Relaxed structures from a DFT study of V on Ti's site at the top of the slip by 1/2[1-10] on (110) in TiN (Fm-3m)

They can include metastable forms and reference structures, such as a clean host or a free molecule. Learned potentials proposed many of the starting structures, and made any amorphous part.

A guest at one site (N60Ti59V, net moment 1.1 μB), relaxed in r2SCAN with the slip held:
120
Lattice="5.9855 -4.2324 0 5.9855 4.2324 0 0 -2.1162 22.8036" pbc="T T T"
Ti 4.475 -2.116 0.812
Ti 7.482 -2.116 0.782
N 1.496 0.001 0.792
N 4.489 0 0.789
N 7.482 -0.001 0.792
N 10.475 0 0.789
Ti 4.503 2.116 0.812
Ti 7.482 2.116 0.784
Ti 5.982 -4.227 2.297
N 2.991 -2.116 2.293
N 5.988 -2.116 2.289
N 8.976 -2.116 2.289
Ti 2.996 0.005 2.297
Ti 5.983 -0.005 2.297
Ti 8.981 -0.005 2.297
N 5.987 2.116 2.293
Ti 4.491 -2.116 3.78
Ti 7.482 -2.116 3.777
N 1.496 0.001 3.786
N 4.489 0 3.786
N 7.482 -0.001 3.786
N 10.475 0 3.786
Ti 4.487 2.116 3.78
Ti 7.482 2.116 3.768
Ti 5.984 -4.233 5.278
N 2.991 -2.116 5.284
N 5.986 -2.116 5.284
N 8.978 -2.116 5.284
Ti 2.994 -0.001 5.278
Ti 5.984 0.001 5.277
Ti 8.98 0.001 5.277
N 5.987 2.116 5.284
Ti 4.489 -2.116 6.79
Ti 7.482 -2.116 6.79
N 1.496 0 6.775
N 4.489 0 6.776
N 7.482 0 6.775
N 10.474 0 6.776
Ti 4.489 2.116 6.79
Ti 7.482 2.116 6.792
Ti 5.986 -4.233 8.287
N 2.993 -2.116 8.299
N 5.986 -2.116 8.299
N 8.978 -2.116 8.299
Ti 2.992 -0.001 8.287
Ti 5.985 0.001 8.287
Ti 8.979 0.001 8.287
N 5.985 2.116 8.299
Ti 4.489 -2.116 9.698
Ti 7.482 -2.116 9.7
N 1.496 0 9.714
N 4.489 0 9.714
N 7.482 -0.001 9.714
N 10.475 0 9.714
Ti 4.489 2.117 9.698
Ti 7.482 2.116 9.699
Ti 4.489 -4.233 11.71
Ti 7.482 -4.233 11.711
N 1.496 -2.116 11.695
N 4.489 -2.116 11.693
N 7.482 -2.115 11.694
N 10.475 -2.116 11.693
Ti 4.49 0 11.71
Ti 7.482 0 11.71
N 5.986 -4.232 13.107
Ti 2.994 -2.116 13.119
Ti 5.985 -2.116 13.118
Ti 8.979 -2.116 13.118
N 2.992 0 13.107
N 5.986 0 13.108
N 8.977 0 13.108
Ti 5.984 2.116 13.119
Ti 4.49 -4.233 14.614
Ti 7.482 -4.232 14.618
N 1.496 -2.115 14.631
N 4.489 -2.116 14.632
N 7.482 -2.117 14.631
N 10.474 -2.116 14.632
Ti 4.488 0 14.614
Ti 7.482 0 14.626
N 5.988 -4.233 16.125
Ti 2.994 -2.111 16.133
Ti 5.983 -2.121 16.133
Ti 8.98 -2.121 16.133
N 2.991 0 16.125
N 5.986 0 16.121
N 8.977 0 16.121
Ti 5.984 2.121 16.133
Ti 4.474 -4.232 17.612
Ti 7.482 -4.232 17.642
N 1.496 -2.115 17.622
N 4.489 -2.116 17.624
N 7.482 -2.117 17.622
N 10.475 -2.116 17.624
Ti 4.504 0 17.612
Ti 7.482 0 17.639
N 5.98 -4.232 19.109
Ti 2.991 -2.111 19.11
Ti 5.987 -2.122 19.11
Ti 8.977 -2.122 19.11
N 2.998 0 19.109
N 5.983 0 19.116
N 8.981 0 19.116
Ti 5.987 2.122 19.11
Ti 4.492 -4.232 20.611
V 7.482 -4.232 20.606
N 1.496 -2.119 20.61
N 4.489 -2.116 20.61
N 7.482 -2.113 20.61
N 10.475 -2.116 20.61
Ti 4.486 0 20.611
Ti 7.482 0 20.607
N 5.981 -4.232 22.107
Ti 2.991 -2.109 22.098
Ti 5.988 -2.123 22.098
Ti 8.976 -2.123 22.098
N 2.998 0 22.107
N 5.983 0 22.101
N 8.98 0 22.101
Ti 5.987 2.123 22.098

A guest at one site (N60Ti59V, net moment 1 μB), relaxed in r2SCAN with the slip held:
120
Lattice="5.9855 -4.2324 0 5.9855 4.2324 0 0 -2.1162 22.8036" pbc="T T T"
Ti 4.489 -2.116 0.797
Ti 7.482 -2.116 0.799
N 1.496 0 0.797
N 4.489 0 0.797
N 7.482 0 0.796
N 10.475 0 0.797
Ti 4.489 2.116 0.797
Ti 7.482 2.116 0.799
Ti 5.986 -4.233 2.303
N 2.993 -2.116 2.296
N 5.985 -2.116 2.295
N 8.979 -2.116 2.295
Ti 2.993 0 2.303
Ti 5.986 0 2.302
Ti 8.978 0 2.302
N 5.985 2.116 2.296
Ti 4.489 -2.116 3.78
Ti 7.482 -2.116 3.783
N 1.496 0 3.791
N 4.489 0 3.791
N 7.482 0 3.791
N 10.475 0 3.791
Ti 4.489 2.116 3.78
Ti 7.482 2.116 3.783
Ti 5.986 -4.233 5.283
N 2.992 -2.116 5.289
N 5.986 -2.116 5.289
N 8.978 -2.116 5.289
Ti 2.992 0 5.283
Ti 5.985 0 5.282
Ti 8.979 0 5.282
N 5.986 2.116 5.289
Ti 4.489 -2.116 6.791
Ti 7.482 -2.113 6.8
N 1.496 0 6.781
N 4.49 0 6.782
N 7.482 0 6.781
N 10.474 0 6.782
Ti 4.489 2.116 6.791
Ti 7.482 2.113 6.8
Ti 5.983 -4.232 8.289
N 2.991 -2.115 8.306
N 5.987 -2.118 8.306
N 8.976 -2.118 8.306
Ti 2.995 0 8.289
Ti 5.989 0 8.296
Ti 8.974 0 8.296
N 5.987 2.118 8.306
Ti 4.489 -2.116 9.697
Ti 7.482 -2.146 9.715
N 1.496 0 9.73
N 4.49 0 9.712
N 7.482 0 9.718
N 10.474 0 9.712
Ti 4.489 2.116 9.697
Ti 7.482 2.147 9.715
Ti 4.511 -4.233 11.711
V 7.482 -4.232 11.71
N 1.496 -2.127 11.696
N 4.489 -2.116 11.69
N 7.482 -2.105 11.696
N 10.474 -2.116 11.69
Ti 4.467 0 11.711
Ti 7.482 -0.001 11.703
N 5.991 -4.232 13.106
Ti 2.989 -2.104 13.106
Ti 5.989 -2.128 13.107
Ti 8.975 -2.128 13.107
N 2.987 0 13.106
N 5.98 0 13.095
N 8.984 0 13.095
Ti 5.989 2.128 13.106
Ti 4.483 -4.233 14.631
Ti 7.482 -4.233 14.593
N 1.496 -2.114 14.623
N 4.489 -2.116 14.619
N 7.482 -2.118 14.623
N 10.475 -2.116 14.619
Ti 4.495 0 14.631
Ti 7.482 0 14.605
N 5.988 -4.233 16.115
Ti 2.995 -2.115 16.122
Ti 5.983 -2.118 16.122
Ti 8.98 -2.118 16.122
N 2.99 0 16.115
N 5.986 0 16.115
N 8.978 0 16.115
Ti 5.983 2.118 16.122
Ti 4.49 -4.232 17.625
Ti 7.482 -4.232 17.622
N 1.496 -2.116 17.615
N 4.489 -2.116 17.615
N 7.482 -2.116 17.615
N 10.475 -2.116 17.615
Ti 4.488 0 17.625
Ti 7.482 0 17.612
N 5.986 -4.232 19.11
Ti 2.994 -2.117 19.104
Ti 5.984 -2.116 19.104
Ti 8.98 -2.116 19.104
N 2.992 0 19.11
N 5.988 0 19.109
N 8.976 0 19.109
Ti 5.984 2.116 19.104
Ti 4.49 -4.232 20.606
Ti 7.482 -4.232 20.608
N 1.496 -2.116 20.608
N 4.489 -2.116 20.609
N 7.482 -2.116 20.607
N 10.474 -2.116 20.609
Ti 4.488 0 20.606
Ti 7.482 0 20.609
N 5.985 -4.232 22.105
Ti 2.992 -2.117 22.104
Ti 5.986 -2.116 22.104
Ti 8.978 -2.116 22.104
N 2.993 0 22.105
N 5.985 0 22.104
N 8.979 0 22.104
Ti 5.986 2.116 22.104

A guest at one site (N60Ti59V, net moment 1.2 μB), relaxed in r2SCAN with the slip held:
120
Lattice="5.9855 -4.2324 0 5.9855 4.2324 0 0 -2.1162 22.8036" pbc="T T T"
Ti 4.489 -2.117 0.795
Ti 7.481 -2.117 0.795
N 1.496 0 0.795
N 4.49 0 0.796
N 7.481 0 0.796
N 10.475 0 0.795
Ti 4.489 2.117 0.795
Ti 7.482 2.117 0.795
Ti 5.985 -4.233 2.302
N 2.993 -2.116 2.294
N 5.985 -2.116 2.294
N 8.978 -2.116 2.294
Ti 2.993 0 2.303
Ti 5.985 0 2.302
Ti 8.978 0 2.303
N 5.985 2.116 2.294
Ti 4.489 -2.116 3.779
Ti 7.482 -2.116 3.779
N 1.496 0 3.789
N 4.489 0 3.788
N 7.482 0 3.788
N 10.474 0 3.789
Ti 4.489 2.116 3.78
Ti 7.482 2.116 3.78
Ti 5.985 -4.233 5.279
N 2.992 -2.116 5.287
N 5.985 -2.116 5.286
N 8.979 -2.116 5.287
Ti 2.993 0 5.277
Ti 5.985 0 5.277
Ti 8.978 0 5.277
N 5.985 2.116 5.287
Ti 4.49 -2.116 6.792
Ti 7.481 -2.116 6.792
N 1.497 0 6.777
N 4.489 0 6.777
N 7.482 0 6.777
N 10.474 0 6.777
Ti 4.491 2.116 6.793
Ti 7.48 2.116 6.793
Ti 5.985 -4.235 8.288
N 2.992 -2.116 8.302
N 5.985 -2.116 8.297
N 8.979 -2.116 8.302
Ti 2.992 0 8.289
Ti 5.985 0.003 8.289
Ti 8.979 0 8.289
N 5.985 2.116 8.303
Ti 4.494 -2.116 9.695
Ti 7.477 -2.116 9.695
N 1.498 -0.001 9.716
N 4.489 0 9.716
N 7.482 0 9.716
N 10.473 -0.001 9.716
Ti 4.49 2.116 9.703
Ti 7.481 2.116 9.703
Ti 4.495 -4.218 11.712
Ti 7.476 -4.218 11.712
N 1.494 -2.116 11.698
N 4.493 -2.116 11.686
N 7.478 -2.116 11.686
N 10.477 -2.116 11.698
Ti 4.495 -0.015 11.713
Ti 7.476 -0.015 11.713
N 5.985 -4.227 13.109
Ti 3.012 -2.117 13.11
V 5.985 -2.115 13.133
Ti 8.959 -2.117 13.11
N 2.993 0 13.102
N 5.985 -0.005 13.109
N 8.978 0 13.102
Ti 5.985 2.116 13.12
Ti 4.488 -4.231 14.614
Ti 7.483 -4.231 14.614
N 1.497 -2.116 14.625
N 4.479 -2.116 14.639
N 7.492 -2.116 14.639
N 10.474 -2.116 14.625
Ti 4.488 -0.001 14.614
Ti 7.483 -0.001 14.614
N 5.985 -4.232 16.118
Ti 2.977 -2.116 16.14
Ti 5.985 -2.116 16.108
Ti 8.994 -2.116 16.14
N 2.993 0 16.117
N 5.985 -0.001 16.117
N 8.978 0 16.117
Ti 5.985 2.117 16.128
Ti 4.488 -4.225 17.621
Ti 7.483 -4.225 17.621
N 1.497 -2.116 17.617
N 4.493 -2.116 17.613
N 7.478 -2.116 17.613
N 10.474 -2.116 17.617
Ti 4.488 -0.007 17.621
Ti 7.483 -0.007 17.621
N 5.985 -4.232 19.111
Ti 2.992 -2.116 19.107
Ti 5.985 -2.116 19.108
Ti 8.979 -2.116 19.107
N 2.993 0 19.111
N 5.985 -0.001 19.111
N 8.978 0 19.111
Ti 5.985 2.116 19.092
Ti 4.488 -4.233 20.611
Ti 7.483 -4.233 20.611
N 1.495 -2.116 20.61
N 4.489 -2.116 20.609
N 7.482 -2.116 20.609
N 10.476 -2.116 20.61
Ti 4.488 0 20.611
Ti 7.483 0 20.611
N 5.985 -4.232 22.104
Ti 2.994 -2.116 22.104
Ti 5.985 -2.116 22.102
Ti 8.976 -2.116 22.104
N 2.993 0 22.104
N 5.985 0 22.104
N 8.978 0 22.104
Ti 5.985 2.116 22.104

A guest at one site (N60Ti59V, net moment 0.9 μB), relaxed in r2SCAN with the slip held:
120
Lattice="5.9855 -4.2324 0 5.9855 4.2324 0 0 -2.1162 22.8036" pbc="T T T"
Ti 4.49 -2.116 0.796
Ti 7.482 -2.116 0.796
N 1.496 0 0.795
N 4.489 0 0.795
N 7.482 0 0.795
N 10.475 0 0.795
Ti 4.488 2.116 0.796
Ti 7.482 2.116 0.797
Ti 5.986 -4.233 2.3
N 2.993 -2.116 2.293
N 5.986 -2.116 2.294
N 8.978 -2.116 2.294
Ti 2.992 0 2.3
Ti 5.985 0 2.301
Ti 8.978 0 2.301
N 5.985 2.116 2.293
Ti 4.489 -2.116 3.779
Ti 7.482 -2.116 3.78
N 1.496 0 3.788
N 4.489 0 3.788
N 7.482 0 3.788
N 10.475 0 3.788
Ti 4.489 2.116 3.779
Ti 7.482 2.116 3.78
Ti 5.985 -4.233 5.279
N 2.993 -2.116 5.287
N 5.985 -2.116 5.287
N 8.978 -2.116 5.287
Ti 2.993 0 5.279
Ti 5.985 0 5.279
Ti 8.978 0 5.279
N 5.985 2.116 5.287
Ti 4.489 -2.116 6.792
Ti 7.482 -2.115 6.793
N 1.496 0 6.779
N 4.489 0 6.779
N 7.482 0 6.779
N 10.474 0 6.779
Ti 4.489 2.116 6.792
Ti 7.482 2.115 6.794
Ti 5.986 -4.232 8.29
N 2.992 -2.116 8.302
N 5.986 -2.116 8.302
N 8.978 -2.116 8.302
Ti 2.992 0 8.29
Ti 5.986 0 8.29
Ti 8.978 0 8.29
N 5.986 2.116 8.302
Ti 4.489 -2.116 9.699
Ti 7.482 -2.119 9.703
N 1.496 0 9.721
N 4.487 0 9.717
N 7.482 0 9.715
N 10.477 0 9.717
Ti 4.489 2.116 9.699
Ti 7.482 2.12 9.704
Ti 4.475 -4.233 11.705
Ti 7.482 -4.233 11.728
N 1.496 -2.111 11.698
N 4.489 -2.116 11.697
N 7.482 -2.121 11.698
N 10.475 -2.116 11.697
Ti 4.503 0 11.705
Ti 7.482 0 11.709
N 5.982 -4.232 13.098
Ti 2.992 -2.121 13.126
Ti 5.986 -2.112 13.126
Ti 8.978 -2.112 13.126
N 2.996 0 13.098
N 5.988 0 13.115
N 8.975 0 13.115
Ti 5.986 2.111 13.126
Ti 4.491 -4.232 14.62
V 7.482 -4.232 14.611
N 1.496 -2.12 14.628
N 4.489 -2.116 14.629
N 7.482 -2.112 14.628
N 10.475 -2.116 14.629
Ti 4.487 0 14.62
Ti 7.482 0 14.611
N 5.986 -4.233 16.116
Ti 2.991 -2.108 16.121
Ti 5.987 -2.124 16.121
Ti 8.976 -2.124 16.121
N 2.992 0 16.116
N 5.985 0 16.117
N 8.979 0 16.117
Ti 5.988 2.125 16.121
Ti 4.48 -4.232 17.637
Ti 7.482 -4.232 17.613
N 1.496 -2.115 17.614
N 4.489 -2.116 17.611
N 7.482 -2.117 17.614
N 10.475 -2.116 17.611
Ti 4.498 0 17.637
Ti 7.482 0 17.617
N 5.988 -4.232 19.108
Ti 2.995 -2.112 19.1
Ti 5.983 -2.12 19.1
Ti 8.98 -2.12 19.1
N 2.99 0 19.108
N 5.987 0 19.11
N 8.977 0 19.11
Ti 5.983 2.12 19.1
Ti 4.49 -4.232 20.608
Ti 7.482 -4.232 20.607
N 1.496 -2.116 20.607
N 4.489 -2.116 20.608
N 7.482 -2.117 20.607
N 10.475 -2.116 20.608
Ti 4.489 0 20.608
Ti 7.482 0 20.6
N 5.986 -4.232 22.103
Ti 2.994 -2.117 22.104
Ti 5.985 -2.116 22.104
Ti 8.979 -2.116 22.104
N 2.992 0 22.103
N 5.987 0 22.103
N 8.977 0 22.103
Ti 5.985 2.116 22.104

A guest at one site (N60Ti59V, net moment 1.2 μB), relaxed in r2SCAN with the slip held:
120
Lattice="5.9855 -4.2324 0 5.9855 4.2324 0 0 -2.1162 22.8036" pbc="T T T"
Ti 4.491 -2.111 0.791
Ti 7.48 -2.111 0.791
N 1.498 0 0.792
N 4.484 0 0.8
N 7.487 0 0.8
N 10.473 0 0.792
Ti 4.491 2.111 0.792
Ti 7.48 2.111 0.792
Ti 5.985 -4.232 2.293
N 2.993 -2.116 2.287
N 5.985 -2.115 2.29
N 8.978 -2.116 2.287
Ti 2.98 0 2.316
Ti 5.985 0 2.288
Ti 8.991 0 2.316
N 5.985 2.115 2.29
Ti 4.487 -2.112 3.775
Ti 7.484 -2.112 3.775
N 1.495 0 3.788
N 4.492 0 3.782
N 7.479 0 3.782
N 10.476 0 3.788
Ti 4.487 2.112 3.775
Ti 7.484 2.112 3.775
Ti 5.985 -4.232 5.267
N 2.993 -2.116 5.284
N 5.985 -2.115 5.284
N 8.978 -2.116 5.284
Ti 2.997 0 5.277
Ti 5.985 0 5.276
Ti 8.974 0 5.277
N 5.985 2.115 5.284
Ti 4.488 -2.117 6.792
Ti 7.483 -2.117 6.792
N 1.495 0 6.775
N 4.489 0 6.775
N 7.482 0 6.775
N 10.476 0 6.775
Ti 4.489 2.118 6.792
Ti 7.482 2.118 6.792
Ti 5.985 -4.232 8.289
N 2.993 -2.116 8.299
N 5.985 -2.117 8.297
N 8.978 -2.116 8.299
Ti 2.994 0 8.286
Ti 5.985 0.001 8.285
Ti 8.977 0 8.286
N 5.985 2.116 8.298
Ti 4.49 -2.116 9.697
Ti 7.481 -2.116 9.697
N 1.497 0 9.713
N 4.489 0 9.714
N 7.482 0 9.714
N 10.474 0 9.713
Ti 4.489 2.117 9.697
Ti 7.482 2.117 9.697
Ti 4.489 -4.233 11.709
Ti 7.482 -4.233 11.709
N 1.497 -2.116 11.693
N 4.489 -2.116 11.692
N 7.482 -2.116 11.692
N 10.474 -2.116 11.693
Ti 4.49 0 11.709
Ti 7.481 0 11.709
N 5.985 -4.233 13.108
Ti 2.994 -2.116 13.12
Ti 5.985 -2.117 13.121
Ti 8.977 -2.116 13.12
N 2.993 0 13.107
N 5.985 0.001 13.108
N 8.978 0 13.107
Ti 5.985 2.116 13.117
Ti 4.489 -4.234 14.614
Ti 7.482 -4.234 14.614
N 1.495 -2.116 14.631
N 4.489 -2.116 14.631
N 7.482 -2.116 14.631
N 10.476 -2.116 14.631
Ti 4.488 0.001 14.614
Ti 7.483 0.001 14.614
N 5.985 -4.232 16.122
Ti 2.997 -2.116 16.129
Ti 5.985 -2.116 16.13
Ti 8.974 -2.116 16.129
N 2.993 0 16.122
N 5.985 -0.001 16.122
N 8.978 0 16.122
Ti 5.985 2.116 16.139
Ti 4.487 -4.228 17.631
Ti 7.484 -4.228 17.631
N 1.495 -2.116 17.618
N 4.492 -2.116 17.623
N 7.479 -2.116 17.623
N 10.476 -2.116 17.618
Ti 4.487 -0.004 17.631
Ti 7.484 -0.004 17.631
N 5.985 -4.232 19.115
Ti 2.98 -2.116 19.09
Ti 5.985 -2.116 19.117
Ti 8.991 -2.116 19.09
N 2.993 0 19.118
N 5.985 -0.001 19.115
N 8.978 0 19.118
Ti 5.985 2.116 19.113
Ti 4.491 -4.227 20.614
Ti 7.48 -4.227 20.614
N 1.498 -2.116 20.614
N 4.484 -2.116 20.606
N 7.487 -2.116 20.606
N 10.473 -2.116 20.614
Ti 4.491 -0.005 20.615
Ti 7.48 -0.005 20.615
N 5.985 -4.235 22.105
Ti 3.001 -2.116 22.105
V 5.985 -2.116 22.105
Ti 8.97 -2.116 22.105
N 2.993 0 22.105
N 5.985 0.003 22.105
N 8.978 0 22.105
Ti 5.985 2.116 22.105
